Relaxed surfaces of CuAl (C2/m)

Miller indices refer to the conventional cell with roughly a = 12.1 Å, b = 4.1 Å, c = 6.9 Å, beta = 125.0°. A slab's termination, or an adsorbate's site, needn't be the most stable one. Unless it was free, the lattice is the bulk crystal's, which may come from another functional.

A (51-1) slab (20 Al and 20 Cu atoms), relaxed in RPBE:
40
Lattice="8.123 0 0 -0.1497 8.7078 0 0 0 20.8195" pbc="T T F"
Al 2.09 6.098 7.107
Al 6.019 0.066 7.186
Cu 4.048 1.606 7.22
Cu 3.813 4.304 7.321
Cu -0.017 4.57 7.32
Al 5.812 5.802 7.272
Cu 2.054 0.02 7.373
Al 1.707 2.56 7.528
Al 6.127 2.979 7.468
Cu 7.9 7.153 7.466
Al 0.163 0.436 9.014
Al 3.684 8.695 9.238
Cu 7.984 2.923 9.313
Cu 1.886 4.513 9.265
Al 3.933 2.953 9.364
Cu 1.667 7.184 9.413
Cu 5.983 7.43 9.382
Al 4.014 5.895 9.499
Cu 5.95 1.318 9.619
Al 7.617 5.442 9.666
Al 6.209 3.354 11.153
Cu 7.876 7.478 11.2
Al 1.689 2.901 11.321
Cu 7.843 1.366 11.437
Cu 4.036 1.612 11.406
Al 1.769 5.843 11.456
Cu 5.841 5.873 11.507
Al 2.019 0.101 11.581
Cu 3.816 4.284 11.554
Al 5.54 8.36 11.806
Al 3.995 6.236 13.292
Cu 3.798 0.068 13.446
Cu 5.925 1.643 13.354
Al 7.699 5.817 13.351
Al 8.014 2.994 13.548
Cu 5.72 4.226 13.5
Cu 1.89 4.492 13.499
Al 7.956 0.022 13.633
Cu 1.655 7.19 13.6
Al 3.613 2.698 13.713

A (51-1) slab with CO added as an adsorbate (20 Al, 1 C, 20 Cu and 1 O atoms), relaxed in RPBE with the first 20 atoms held:
42
Lattice="8.123 0 0 -0.1497 8.7078 0 0 0 20.8195" pbc="T T F"
Al 6.019 0.066 5.936
Al 2.09 6.098 5.857
Cu 4.048 1.606 5.97
Al 5.812 5.802 6.022
Cu 2.054 0.02 6.123
Cu 3.813 4.304 6.071
Cu -0.017 4.57 6.07
Al 6.127 2.979 6.218
Cu 7.9 7.153 6.216
Al 1.707 2.56 6.278
Al 0.163 0.436 7.764
Cu 1.886 4.513 8.015
Al 3.684 8.695 7.988
Cu 7.984 2.923 8.063
Al 3.933 2.953 8.114
Cu 5.983 7.43 8.132
Al 4.014 5.895 8.249
Cu 1.667 7.184 8.163
Cu 5.95 1.318 8.369
Al 7.617 5.442 8.416
Al 6.22 3.368 9.885
Cu 7.875 7.49 9.953
Al 1.7 2.907 10.063
Cu 7.864 1.377 10.161
Cu 4.031 1.605 10.197
Cu 3.824 4.303 10.248
Al 1.744 5.821 10.19
Cu 5.858 5.876 10.245
Al 2.055 0.091 10.321
Al 5.517 8.365 10.559
Cu 5.969 1.692 12.047
Al 3.995 6.232 11.977
Al 7.702 5.831 12.118
Cu 5.757 4.254 12.247
Cu 3.828 0.106 12.34
Al 8.047 3.013 12.301
Cu 1.893 4.532 12.268
Cu 1.642 7.185 12.312
Al 7.979 0.059 12.351
Al 3.663 2.82 12.432
C 3.663 0.261 14.199
O 3.587 0.262 15.351

A (51-1) slab with CO added as an adsorbate (20 Al, 1 C, 20 Cu and 1 O atoms), relaxed in RPBE with the first 20 atoms held:
42
Lattice="8.123 0 0 -0.1497 8.7078 0 0 0 20.8195" pbc="T T F"
Al 6.019 0.066 5.936
Al 2.09 6.098 5.857
Cu 4.048 1.606 5.97
Al 5.812 5.802 6.022
Cu 2.054 0.02 6.123
Cu 3.813 4.304 6.071
Cu -0.017 4.57 6.07
Al 6.127 2.979 6.218
Cu 7.9 7.153 6.216
Al 1.707 2.56 6.278
Al 0.163 0.436 7.764
Cu 1.886 4.513 8.015
Al 3.684 8.695 7.988
Cu 7.984 2.923 8.063
Al 3.933 2.953 8.114
Cu 5.983 7.43 8.132
Al 4.014 5.895 8.249
Cu 1.667 7.184 8.163
Cu 5.95 1.318 8.369
Al 7.617 5.442 8.416
Al 6.209 3.357 9.893
Al 1.667 2.917 10.016
Cu 7.877 7.465 9.963
Cu 7.86 1.342 10.153
Cu 4.041 1.628 10.184
Al 1.768 5.844 10.186
Cu 5.848 5.85 10.239
Al 2.03 0.098 10.316
Cu 3.817 4.261 10.345
Al 5.525 8.318 10.527
Cu 5.956 1.616 11.977
Al 3.989 6.254 11.999
Al 7.716 5.82 12.105
Cu 3.819 0.063 12.191
Cu 1.85 4.512 12.205
Al 8.037 2.977 12.251
Cu 5.738 4.257 12.288
Cu 1.663 7.193 12.347
Al 7.982 0.035 12.379
Al 3.477 2.634 12.503
C 4.671 3.678 13.927
O 4.827 3.831 15.084

A (51-1) slab with CO2H added as an adsorbate (20 Al, 1 C, 20 Cu, 1 H and 2 O atoms), relaxed in RPBE with the first 20 atoms held:
44
Lattice="8.123 0 0 -0.1497 8.7078 0 0 0 20.8195" pbc="T T F"
Al 6.019 0.066 5.936
Al 2.09 6.098 5.857
Cu 4.048 1.606 5.97
Al 5.812 5.802 6.022
Cu 2.054 0.02 6.123
Cu 3.813 4.304 6.071
Cu -0.017 4.57 6.07
Al 6.127 2.979 6.218
Cu 7.9 7.153 6.216
Al 1.707 2.56 6.278
Al 0.163 0.436 7.764
Cu 1.886 4.513 8.015
Al 3.684 8.695 7.988
Cu 7.984 2.923 8.063
Al 3.933 2.953 8.114
Cu 5.983 7.43 8.132
Al 4.014 5.895 8.249
Cu 1.667 7.184 8.163
Cu 5.95 1.318 8.369
Al 7.617 5.442 8.416
Al 6.205 3.372 9.854
Cu 7.876 7.471 9.909
Cu 3.992 1.596 10.108
Al 1.679 2.902 10.092
Al 1.77 5.832 10.175
Cu 5.849 5.872 10.222
Al 2.002 0.108 10.342
Cu 7.837 1.371 10.309
Cu 3.828 4.283 10.286
Al 5.511 8.341 10.547
Cu 5.852 1.704 11.919
Al 4.032 6.246 12.044
Al 7.701 5.82 12.138
Cu 3.789 0.078 12.174
Cu 5.704 4.255 12.217
Cu 1.934 4.532 12.221
Cu 1.699 7.14 12.296
Al 3.603 2.714 12.443
Al 7.987 3.08 12.369
Al 7.775 8.609 12.411
O 0.024 0.723 14.116
C 0.093 2.001 14.127
H 0.366 3.472 15.275
O 0.29 2.501 15.355

A (51-1) slab with CO2H added as an adsorbate (20 Al, 1 C, 20 Cu, 1 H and 2 O atoms), relaxed in RPBE with the first 20 atoms held:
44
Lattice="8.123 0 0 -0.1497 8.7078 0 0 0 20.8195" pbc="T T F"
Al 6.019 0.066 5.936
Al 2.09 6.098 5.857
Cu 4.048 1.606 5.97
Al 5.812 5.802 6.022
Cu 2.054 0.02 6.123
Cu 3.813 4.304 6.071
Cu -0.017 4.57 6.07
Al 6.127 2.979 6.218
Cu 7.9 7.153 6.216
Al 1.707 2.56 6.278
Al 0.163 0.436 7.764
Cu 1.886 4.513 8.015
Al 3.684 8.695 7.988
Cu 7.984 2.923 8.063
Al 3.933 2.953 8.114
Cu 5.983 7.43 8.132
Al 4.014 5.895 8.249
Cu 1.667 7.184 8.163
Cu 5.95 1.318 8.369
Al 7.617 5.442 8.416
Al 6.19 3.379 9.825
Cu 7.892 7.492 9.924
Cu 7.857 1.38 10.143
Al 1.71 2.911 10.07
Cu 4.019 1.623 10.184
Al 1.767 5.834 10.218
Cu 5.832 5.887 10.196
Al 2.031 0.104 10.298
Cu 3.803 4.286 10.369
Al 5.58 8.365 10.52
Cu 3.864 0.026 12.138
Cu 5.987 1.634 12.052
Al 7.948 3.09 12.119
Al 7.666 5.937 12.058
Al 4.038 6.228 12.072
Cu 5.777 4.296 12.191
Cu 1.823 4.57 12.329
Cu 1.682 7.234 12.333
Al 8.027 0.094 12.353
Al 3.849 2.752 12.517
C 2.197 3.782 14.096
O 3.042 2.816 14.213
H 1.027 4.863 15.09
O 1.636 4.121 15.266

A (51-1) slab with CO2H added as an adsorbate (20 Al, 1 C, 20 Cu, 1 H and 2 O atoms), relaxed in RPBE with the first 20 atoms held:
44
Lattice="8.123 0 0 -0.1497 8.7078 0 0 0 20.8195" pbc="T T F"
Al 6.019 0.066 5.936
Al 2.09 6.098 5.857
Cu 4.048 1.606 5.97
Al 5.812 5.802 6.022
Cu 2.054 0.02 6.123
Cu 3.813 4.304 6.071
Cu -0.017 4.57 6.07
Al 6.127 2.979 6.218
Cu 7.9 7.153 6.216
Al 1.707 2.56 6.278
Al 0.163 0.436 7.764
Cu 1.886 4.513 8.015
Al 3.684 8.695 7.988
Cu 7.984 2.923 8.063
Al 3.933 2.953 8.114
Cu 5.983 7.43 8.132
Al 4.014 5.895 8.249
Cu 1.667 7.184 8.163
Cu 5.95 1.318 8.369
Al 7.617 5.442 8.416
Al 6.222 3.373 9.862
Cu 7.875 7.474 9.923
Al 1.679 2.937 10.1
Cu 7.845 1.381 10.229
Cu 4.018 1.622 10.179
Al 1.826 5.92 10.155
Al 1.995 0.134 10.339
Cu 3.835 4.281 10.328
Cu 5.869 5.864 10.273
Al 5.515 8.354 10.473
Cu 3.844 0.013 12.144
Cu 5.951 1.63 12.054
Cu 1.94 4.628 12.128
Al 7.748 5.749 12.089
Al 4.042 6.213 12.095
Cu 5.777 4.194 12.275
Cu 1.665 7.204 12.331
Al 7.678 8.566 12.326
Al 8.065 2.963 12.38
Al 3.693 2.726 12.485
O 0.987 2.356 13.9
C 2.271 2.355 13.977
O 2.764 2.09 15.199
H 2.007 1.962 15.814
